Relaxed structures from a DFT study of a Ga dangling bond (backed by three As) near the interface of Al2O3 on In0.5Ga0.5As(110)

They can include metastable forms and reference structures, such as a clean host or a free molecule. Learned potentials proposed many of the starting structures, and made any amorphous part.

A periodic cell (Al120As108Ga60H7In48O180, charge +1), relaxed in HSE06:
523
Lattice="11.849 12.4576 0 -11.849 12.4576 0 0.4713 -0.3127 30.4117" pbc="T T T"
As 1.661 4.14 0.146
As 1.662 16.598 0.147
As 1.638 8.239 0.192
As -4.486 8.262 0.184
As 7.361 8.262 0.186
As 1.637 20.697 0.19
As -10.206 12.452 0.307
As 1.645 12.453 0.308
As -4.032 16.595 0.429
As 7.816 16.595 0.43
Ga 3.108 6.2 0.489
Ga 3.109 18.659 0.489
Ga -2.771 14.364 0.649
Ga 9.077 14.363 0.648
Ga -2.948 6.453 0.663
Ga -2.898 10.021 0.728
Ga 8.949 10.022 0.729
Ga -2.948 18.911 0.662
Ga -9.11 10.307 0.823
Ga 2.738 10.307 0.829
As -4.09 12.278 0.831
As 7.757 12.278 0.833
Ga -9.075 14.567 0.872
Ga 2.774 14.569 0.875
H -3.265 12.293 2.105
H 8.582 12.293 2.106
In 0.239 4.138 2.355
In 0.287 8.225 2.439
In 0.239 16.597 2.356
In 0.286 20.683 2.438
In -5.776 8.22 2.472
In 6.071 8.219 2.473
In -11.668 12.369 2.489
In 0.182 12.369 2.49
In -5.719 16.628 2.5
In 6.13 16.63 2.501
As -1.344 2.04 2.625
As -1.395 6.204 2.556
As 4.455 6.173 2.581
As -1.381 10.25 2.638
As -7.427 10.266 2.608
As 4.422 10.266 2.614
As -1.343 14.498 2.625
As -7.37 14.579 2.626
As 4.479 14.581 2.629
As 4.455 18.632 2.581
As -1.396 18.663 2.556
As -1.383 22.707 2.638
In -5.989 12.401 2.696
In 5.859 12.402 2.698
As 1.707 4.121 4.574
Ga -2.796 6.191 4.632
As -4.2 8.248 4.586
As 1.752 8.222 4.619
As 7.647 8.247 4.587
As -10.11 12.402 4.617
As 1.741 12.403 4.619
Ga -2.829 14.48 4.644
Ga 9.019 14.48 4.644
As -4.17 16.568 4.616
As 1.707 16.581 4.575
As 7.679 16.569 4.617
Ga -2.797 18.648 4.632
As 1.751 20.681 4.617
Ga 3.14 6.155 4.656
Ga -8.765 10.31 4.69
Ga -2.836 10.319 4.654
Ga 3.083 10.31 4.697
Ga 9.012 10.318 4.655
As -4.23 12.406 4.666
As 7.617 12.406 4.667
Ga -8.769 14.513 4.692
Ga 3.08 14.515 4.694
Ga 3.141 18.615 4.657
As -1.462 2.02 6.715
In 0.13 4.099 6.665
As -1.458 6.176 6.718
As 4.482 6.165 6.724
In -5.775 8.242 6.686
In 6.074 8.24 6.687
In 0.129 8.251 6.669
As -7.363 10.326 6.72
As -1.456 10.338 6.706
As 4.487 10.326 6.728
In -11.707 12.412 6.69
In 0.142 12.413 6.69
As -1.461 14.479 6.715
In -5.767 16.555 6.705
In 0.13 16.559 6.666
In 6.082 16.56 6.706
As -1.459 18.635 6.718
As 4.481 18.625 6.726
In 0.13 20.709 6.669
As -1.458 22.795 6.706
In -5.785 12.416 6.771
In 6.063 12.418 6.773
As -7.383 14.492 6.752
As 4.466 14.495 6.753
As 1.707 4.1 8.77
Ga -2.818 6.176 8.798
Ga 3.083 6.17 8.76
As -4.18 8.252 8.771
As 1.719 8.253 8.756
As 7.67 8.251 8.77
Ga -8.755 10.325 8.761
Ga -2.822 10.334 8.77
Ga 3.091 10.325 8.766
Ga 9.028 10.334 8.772
As -10.123 12.406 8.778
As -4.186 12.413 8.836
As 1.729 12.409 8.778
As 7.662 12.413 8.837
Ga -8.765 14.49 8.817
Ga -2.814 14.481 8.801
Ga 3.084 14.497 8.816
Ga 9.034 14.484 8.802
As -4.184 16.552 8.799
As 1.706 16.562 8.773
As 7.665 16.555 8.799
Ga -2.818 18.63 8.8
Ga 3.083 18.634 8.765
As 1.716 20.713 8.756
As 4.476 6.166 10.802
In -5.782 8.241 10.842
In 6.072 8.23 10.842
In 0.136 8.264 10.841
As -7.354 10.329 10.792
As -1.47 10.337 10.839
As 4.506 10.328 10.797
As 4.474 18.63 10.808
In 0.14 20.72 10.85
As -1.47 22.794 10.838
In 0.143 -0.048 10.864
As -1.462 2.028 10.887
In 0.143 4.091 10.876
As -1.448 6.174 10.884
In -5.797 12.426 10.906
In 0.139 12.41 10.856
In 6.053 12.438 10.906
As -7.399 14.486 10.901
As -1.46 14.488 10.889
As 4.452 14.495 10.9
In -5.785 16.545 10.874
In 0.143 16.553 10.88
In 6.067 16.559 10.877
As -1.452 18.633 10.884
Ga 3.124 6.162 12.848
Ga 3.169 10.327 12.847
Ga -2.924 10.352 12.842
Ga 8.934 10.355 12.847
As 1.771 4.09 12.941
Ga -2.836 6.181 12.947
As 7.627 8.232 12.948
As 1.772 8.258 12.898
Ga -8.676 10.325 12.86
As -10.085 12.374 12.93
As 1.768 12.378 12.93
As 1.772 16.558 12.945
Ga 3.126 18.638 12.862
As 1.766 20.72 12.899
As -4.228 8.234 12.952
As -4.252 12.446 13.014
As 7.601 12.449 13.011
Ga -8.723 14.458 13.009
Ga -2.855 14.486 12.953
Ga 3.126 14.475 13.003
Ga 9 14.494 12.955
As -4.229 16.567 12.99
As 7.625 16.575 12.992
Ga -2.834 18.626 12.952
In -0.017 12.364 14.838
In 0.075 8.318 14.89
As -1.577 10.298 14.869
As -7.258 10.399 14.876
As 4.669 10.411 14.881
In 11.868 12.349 14.875
In 0.113 20.783 14.931
As -1.563 22.752 14.857
As -1.384 2.05 14.968
In 0.205 4.093 15.025
As -1.405 6.163 15.006
As 4.401 6.151 14.956
In -5.834 8.226 15.04
In 6.035 8.178 15.038
As -1.389 14.528 14.975
In 0.21 16.571 15.032
As -1.404 18.635 14.997
As 4.395 18.633 14.973
As 4.476 14.484 15.142
In -5.823 16.528 15.096
In 6.026 16.571 15.095
As -7.383 14.458 15.151
In -5.605 12.455 15.306
In 6.289 12.531 15.318
Ga 2.782 10.305 16.338
Ga 2.64 6.411 16.66
Ga -8.816 10.306 16.738
Ga 2.63 18.914 16.689
Ga -2.926 10.275 16.942
Ga 8.945 10.285 16.923
As -10.22 12.37 16.923
As 1.638 12.396 16.906
Ga -2.831 6.049 17.022
Ga -9.028 14.487 17.025
Ga 2.843 14.529 17.016
As -3.937 16.316 16.97
As 7.913 16.322 16.966
Ga -2.817 18.492 17.014
As 1.421 8.49 17.124
As 1.386 20.942 17.14
As -4.275 8.085 17.176
As 7.592 8.082 17.163
As 1.486 4.255 17.314
Ga -2.278 14.261 17.287
Ga 9.581 14.275 17.28
As 1.498 16.717 17.322
As -4.032 12.456 17.441
As 7.835 12.465 17.453
H -7.861 10.414 18
H 7.122 16.457 18.25
O 3.558 6.618 18.319
O -1.521 9.978 18.3
H -4.727 16.451 18.255
O 3.589 19.087 18.333
O -1.519 22.442 18.294
O -1.048 2.81 18.457
O -1.057 15.273 18.456
O -1.887 5.542 18.863
O -8.456 13.908 18.905
O 3.387 13.907 18.897
O -1.888 18.001 18.862
O -1.372 12.933 19.034
Al -0.533 4.424 19.101
O 10.467 12.929 19.052
O -6.877 16.514 19.143
O 4.976 16.506 19.15
Al -0.53 16.884 19.099
Al -0.887 11.334 19.226
Al 10.979 11.336 19.217
Al -9.754 12.592 19.294
Al 2.09 12.591 19.284
Al 3.78 5.273 19.405
Al 3.792 17.734 19.41
O 5.084 9.07 19.485
Al 3.83 7.84 19.554
Al -4.819 8.437 19.627
Al 7.031 8.449 19.587
O -6.692 9.019 19.586
Al 3.856 20.298 19.579
Al -2.122 9.097 19.736
O -3.81 9.866 19.694
O 8.037 9.876 19.673
O 0.782 11.183 19.722
Al -2.118 21.557 19.727
O 0.786 23.628 19.736
O -3.096 7.653 19.884
O -3.103 20.12 19.884
Al -0.691 1.808 19.966
Al -0.694 14.271 19.961
Al -7.837 15.135 20.004
Al 4.009 15.133 20.003
O 3.199 11.211 20.122
O -5.592 11.56 20.077
O 6.253 11.554 20.074
O 2.766 4.078 20.235
O -8.659 11.267 20.25
O 2.77 16.537 20.237
O 1.099 1.354 20.278
Al -2.862 6.019 20.263
O 2.263 8.339 20.329
Al -7.003 10.605 20.338
O 1.1 13.809 20.269
Al -2.863 18.485 20.259
O 2.287 20.813 20.345
O 0.698 5.689 20.418
Al 4.852 10.599 20.362
O 5.921 14.742 20.436
O -5.922 14.753 20.428
Al -5.621 16.47 20.402
Al 6.229 16.461 20.414
O 0.703 18.153 20.415
O -4.512 5.37 20.542
O 4.503 6.509 20.502
Al 1.861 10.079 20.502
O -4.52 17.846 20.536
O 4.515 18.951 20.525
Al 1.878 22.553 20.537
O -0.928 3.595 20.74
O -0.566 8.534 20.664
O -0.923 16.055 20.739
O -0.572 20.988 20.666
O -1.787 10.728 20.772
O 10.057 10.724 20.769
Al -3.777 11.188 20.776
Al 8.092 11.186 20.771
Al -5.548 13.127 20.771
Al 6.299 13.117 20.779
Al 0.769 7.375 20.914
Al 0.779 19.844 20.9
O -3.817 12.971 21.118
O 8.028 12.966 21.125
O 6.635 7.97 21.344
O -5.164 7.937 21.397
Al 1.649 4.605 21.499
Al 1.651 17.07 21.498
Al 5.91 6.325 21.588
Al 5.924 18.77 21.613
O -1.192 13.643 21.688
O 10.657 13.643 21.695
O -8.315 14.597 21.683
O 3.529 14.591 21.68
Al 1.844 1.778 21.806
Al 1.837 14.241 21.801
O -2.032 5.92 21.879
O -6.428 16.968 21.906
O 5.431 16.954 21.924
O -2.035 18.38 21.874
Al -0.671 9.937 21.978
Al -0.674 22.392 21.977
O 1.193 9.958 22.137
O -6.884 10.176 22.109
O 4.949 10.169 22.112
O 5.199 12.842 22.074
O -6.629 12.859 22.08
Al -2.848 13.856 22.236
Al 9.001 13.853 22.239
Al -1.648 16.647 22.247
O 1.182 22.404 22.154
Al -1.649 4.185 22.251
O -4.106 10.472 22.403
O 7.741 10.469 22.396
O 1.125 3.195 22.525
Al 6.438 9.247 22.546
O 1.123 15.657 22.522
Al -5.409 9.244 22.555
O -3.115 15.588 22.611
O 8.731 15.585 22.614
O 2.61 5.434 22.718
O 0.556 7.067 22.715
O 2.612 17.889 22.722
O 0.561 19.524 22.709
Al -1.231 7.137 23.014
O -10.447 12.953 22.97
O 1.4 12.955 22.964
Al -7.043 14.416 23.004
Al 4.801 14.412 23.002
Al -1.224 19.596 23.007
Al -0.397 12.871 23.062
Al 11.455 12.869 23.064
O 5.181 6.593 23.16
O -1.43 8.867 23.181
Al -7.106 11.595 23.243
O 5.182 19.04 23.179
O -1.432 21.324 23.183
Al 4.311 5.024 23.335
O -0.812 11.229 23.294
O 11.031 11.229 23.293
Al 4.737 11.592 23.256
Al 4.309 17.477 23.345
O -0.728 4.375 23.729
Al 1.954 9.657 23.713
O -2.912 12.88 23.712
O 8.932 12.879 23.715
O -0.728 16.836 23.726
Al 1.954 22.114 23.721
O 2.877 8.172 23.822
O 2.878 20.63 23.832
Al 1.954 6.61 23.919
O -5.413 14.41 23.889
O 6.432 14.402 23.882
Al 1.954 19.069 23.919
Al -3.905 11.377 23.958
Al 7.945 11.374 23.955
O -7.583 15.868 24.043
O 4.261 15.861 24.046
O -8.656 10.89 24.138
O 3.195 10.883 24.137
Al -4.268 15.742 24.116
Al 7.577 15.736 24.116
O -5.727 8.72 24.184
O 6.13 8.717 24.172
O -5.604 11.677 24.187
O 6.245 11.674 24.183
O -7.773 13.182 24.165
O 4.071 13.178 24.165
Al 0.456 2.983 24.306
Al 0.453 15.446 24.304
O -0.681 1.55 24.371
Al 4.513 7.642 24.397
O -0.681 14.01 24.368
Al 4.512 20.097 24.407
Al -9.516 13.015 24.494
Al 2.326 13.022 24.493
O -1.734 6.7 24.63
Al -1.14 10.029 24.597
O -1.733 19.159 24.625
Al -1.139 22.487 24.597
O -4.933 17.197 24.654
O 6.913 17.19 24.658
O 3.589 6.021 24.902
O 0.687 9.675 24.906
O 3.582 18.475 24.911
O 0.685 22.134 24.912
O 2.053 2.232 24.96
O -2.988 10.267 24.953
O 8.859 10.263 24.951
O 2.05 14.693 24.96
Al -2.358 13.727 25.229
Al 9.493 13.726 25.23
Al -0.622 5.326 25.269
Al -5.863 13.107 25.277
Al 5.984 13.102 25.28
Al -0.623 17.787 25.267
O 0.898 6.388 25.391
O -3.042 15.363 25.35
O 8.802 15.358 25.352
O 0.895 18.849 25.391
Al -8.164 15.241 25.578
Al 3.683 15.242 25.583
O 0.235 3.832 25.862
Al -5.307 8.49 25.901
Al 6.544 8.493 25.893
O 0.233 16.292 25.861
Al -8.534 11.03 25.979
Al 3.313 11.032 25.978
O -9.807 12.253 26.046
O 2.037 12.253 26.04
O -4.138 12.911 25.951
O 7.706 12.907 25.954
O -4.334 6.995 26.071
O -7.039 8.161 26.124
O 4.81 8.169 26.111
O -4.333 19.457 26.065
Al -2.586 7.018 26.161
Al -2.585 19.479 26.155
O -6.923 11.467 26.299
O 4.926 11.47 26.293
O -6.843 14.255 26.337
O 5.005 14.254 26.336
Al -5.008 17.756 26.284
Al 6.838 17.752 26.287
O -1.082 10.306 26.368
O -1.085 22.769 26.369
Al 3.771 5.607 26.636
Al 3.768 18.065 26.643
O 2.984 3.984 26.734
O 2.981 16.44 26.74
O -1.661 5.635 26.761
O 2.513 9.709 26.817
Al 0.646 9.941 26.766
Al -2.872 10.088 26.779
Al 8.976 10.089 26.778
O -1.663 18.096 26.759
O 2.513 22.165 26.82
Al 0.645 22.401 26.768
O -4.72 9.807 26.912
O 7.128 9.808 26.906
O -1.773 13.863 26.875
O 10.074 13.861 26.877
O 5.362 5.436 27.065
Al 1.172 6.811 27.14
O 5.359 17.883 27.069
Al 1.171 19.271 27.139
Al -2.877 15.497 27.153
Al 8.971 15.495 27.155
Al 1.316 3.662 27.258
O -2.407 8.36 27.28
Al 1.312 16.121 27.258
O -2.408 20.82 27.277
O 2.89 6.961 27.423
O 2.887 19.417 27.43
Al 3.728 8.562 27.503
O 7.717 16.749 27.483
O -4.133 16.751 27.48
Al 3.727 21.019 27.512
O 0.294 8.27 27.578
O 0.292 20.729 27.579
Al -6.096 10.726 27.679
Al 5.752 10.726 27.674
Al -3.932 12.788 27.717
Al 7.914 12.787 27.719
O 0.937 1.968 27.822
Al -10.096 12.768 27.833
Al 1.749 12.769 27.829
O 0.936 14.426 27.82
O 0.734 5.265 27.946
O 0.732 17.724 27.946
O 0.491 11.449 27.957
O -2.78 11.456 27.969
O 9.065 11.456 27.971
O 0.49 23.908 27.958
Al -6.892 13.657 28.08
Al 4.954 13.655 28.081
Al -0.771 1.845 28.235
O -8.457 12.994 28.239
O 3.39 12.989 28.232
Al -0.773 14.303 28.235
O -1.454 3.495 28.308
Al -1 5.197 28.346
O -5.569 12.324 28.288
O 6.277 12.323 28.287
O -3.815 14.435 28.268
O 8.032 14.433 28.27
O -1.454 15.954 28.306
Al -1.003 17.657 28.344
O -7.115 9.577 28.466
O 4.734 9.576 28.459
Al -1.191 8.245 28.615
Al -1.194 20.703 28.614
Al -1.134 11.472 28.778
Al 10.713 11.472 28.778
Al -4.902 15.761 28.855
Al 6.944 15.761 28.856
O -6.422 15.012 29.026
O 5.425 15.01 29.027
O -1.342 6.596 29.342
O -1.345 19.055 29.342
O -1.272 9.804 29.481
O -1.158 13.157 29.493
O 10.69 13.156 29.494
O -1.275 22.262 29.481
H 4.655 5.898 29.751
H 4.656 18.355 29.751
